Relaxed crystal structures

AgMgF3 (Pnma), relaxed in r2SCAN+rVV10:
{"group": "Pbnm", "cell": {"a": 5.488, "b": 5.494, "c": 7.748}, "sites": [["Ag", "4c", 0.9963, 0.019, 0.25], ["Mg", "4b", 0, 0.5, 0], ["F", "4c", 0.0635, 0.4911, 0.25], ["F", "8d", 0.7222, 0.2776, 0.0327]]}

K8Mg7RuF24 (Pm-3m), relaxed in r2SCAN+rVV10:
{"group": "Pm-3m", "cell": {"a": 7.958}, "sites": [["Ru", "1a", 0, 0, 0], ["Mg", "3d", 0.5, 0, 0], ["Mg", "3c", 0, 0.5, 0.5], ["Mg", "1b", 0.5, 0.5, 0.5], ["K", "8g", 0.2498, 0.2498, 0.2498], ["F", "6e", 0.2594, 0, 0], ["F", "12h", 0.2504, 0.5, 0], ["F", "6f", 0.2501, 0.5, 0.5]]}

Mg2RuBr6 (R-3), relaxed in r2SCAN+rVV10:
{"group": "R-3", "cell": {"a": 6.517, "c": 18.541}, "sites": [["Ru", "3a", 0, 0, 0], ["Mg", "6c", 0, 0, 0.3329], ["Br", "18f", 0.3198, -0.0011, 0.079]]}

Cs6Mg5RuBr18 (P-31m), relaxed in r2SCAN+rVV10:
{"group": "P-31m", "cell": {"a": 13.043, "c": 6.386}, "sites": [["Ru", "1a", 0, 0, 0], ["Mg", "1b", 0, 0, 0.5], ["Mg", "2c", "1/3", "2/3", 0], ["Mg", "2d", "1/3", "2/3", 0.5], ["Cs", "6k", 0.3317, 0, 0.7527], ["Br", "6k", 0.1585, 0, 0.238], ["Br", "12l", 0.4961, 0.6667, 0.2502]]}

Mg2OsBr6 (R-3), relaxed in r2SCAN+rVV10:
{"group": "R-3", "cell": {"a": 6.525, "c": 18.496}, "sites": [["Os", "3a", 0, 0, 0], ["Mg", "6c", 0, 0, 0.3328], ["Br", "18f", 0.3189, -0.0013, 0.079]]}

Mg4RuBr4Cl6 (C2/m), relaxed in r2SCAN+rVV10:
{"group": "C2/m", "cell": {"a": 31.643, "b": 3.689, "c": 8.665, "beta": 136.63}, "sites": [["Ru", "2a", 0, 0, 0], ["Mg", "4i", 0.6021, 0, 0.0009], ["Mg", "4i", 0.2011, 0, 0.0022], ["Br", "4i", 0.1153, 0, 0.2501], ["Br", "4i", 0.5156, 0, 0.2388], ["Cl", "4i", 0.714, 0, 0.2305], ["Cl", "4i", 0.312, 0, 0.2262], ["Cl", "4i", 0.9105, 0, 0.227]]}

Mg15OsBr6Cl26 (R-3m), relaxed in r2SCAN+rVV10:
{"group": "R-3m", "cell": {"a": 14.575, "c": 17.77}, "sites": [["Os", "3a", 0, 0, 0], ["Mg", "18f", 0.2537, 0, 0], ["Mg", "9e", 0.5, 0, 0], ["Mg", "18h", 0.2504, 0.7496, 0.0011], ["Br", "18h", 0.9183, 0.0817, 0.0837], ["Cl", "18h", 0.168, 0.832, 0.0764], ["Cl", "18h", 0.4169, 0.5831, 0.0773], ["Cl", "6c", 0, 0, 0.2583], ["Cl", "36i", 0.4186, 0.0839, 0.0767]]}

Cs12Mg11OsCl36 (P-31m), relaxed in r2SCAN+rVV10:
{"group": "P-31m", "cell": {"a": 12.437, "c": 12.159}, "sites": [["Os", "1a", 0, 0, 0], ["Mg", "2e", 0, 0, 0.2433], ["Mg", "1b", 0, 0, 0.5], ["Mg", "2c", "1/3", "2/3", 0], ["Mg", "2d", "1/3", "2/3", 0.5], ["Mg", "4h", "1/3", "2/3", 0.25], ["Cs", "6k", 0.3332, 0, 0.3756], ["Cs", "6k", 0.332, 0, 0.8761], ["Cl", "6k", 0.1575, 0, 0.1176], ["Cl", "6k", 0.1572, 0, 0.6273], ["Cl", "12l", 0.4914, 0.6665, 0.1251], ["Cl", "12l", 0.4915, 0.6667, 0.6249]]}

Mg15OsBr6Cl26 (C2/m), relaxed in r2SCAN+rVV10:
{"group": "C2/m", "cell": {"a": 11.824, "b": 14.57, "c": 13.938, "beta": 115.11}, "sites": [["Os", "2a", 0, 0, 0], ["Mg", "4g", 0, 0.2533, 0], ["Mg", "8j", 0.1279, 0.1268, 0.2541], ["Mg", "2b", 0, 0.5, 0], ["Mg", "4f", 0.25, 0.25, 0.5], ["Mg", "4i", 0.2506, 0, 0.5008], ["Mg", "8j", 0.1261, 0.3755, 0.251], ["Br", "4i", 0.043, 0, 0.836], ["Br", "8j", 0.1669, 0.1226, 0.0817], ["Cl", "4i", 0.2836, 0, 0.3368], ["Cl", "8j", 0.0297, 0.2519, 0.8313], ["Cl", "4i", 0.53, 0, 0.8324], ["Cl", "8j", 0.9069, 0.6249, 0.5835], ["Cl", "4i", 0.7832, 0, 0.3341], ["Cl", "8j", 0.1571, 0.3763, 0.0839], ["Cl", "8j", 0.2842, 0.2512, 0.3352], ["Cl", "8j", 0.9064, 0.1255, 0.5816]]}

Mg15OsBr6Cl26 (C2/m), relaxed in r2SCAN+rVV10:
{"group": "C2/m", "cell": {"a": 25.227, "b": 14.576, "c": 10.292, "beta": 144.76}, "sites": [["Os", "2a", 0, 0, 0], ["Mg", "4g", 0, 0.2528, 0], ["Mg", "8j", 0.1248, 0.1242, -0.0028], ["Mg", "2b", 0, 0.5, 0], ["Mg", "4e", 0.25, 0.25, 0], ["Mg", "4i", 0.2496, 0, -0.0011], ["Mg", "8j", 0.1261, 0.373, 1], ["Cl", "4i", 0.9926, 0, 0.2205], ["Br", "8j", 0.1245, 0.1221, 0.2535], ["Cl", "4i", 0.2434, 0, 0.2272], ["Cl", "8j", 0.992, 0.2491, 0.2284], ["Br", "4i", 0.5035, 0, 0.2622], ["Cl", "8j", 0.8669, 0.6262, 0.2283], ["Cl", "4i", 0.742, 0, 0.2255], ["Cl", "8j", 0.1185, 0.3759, 0.2276], ["Cl", "8j", 0.2439, 0.2491, 0.2299], ["Cl", "8j", 0.8689, 0.1246, 0.2323]]}
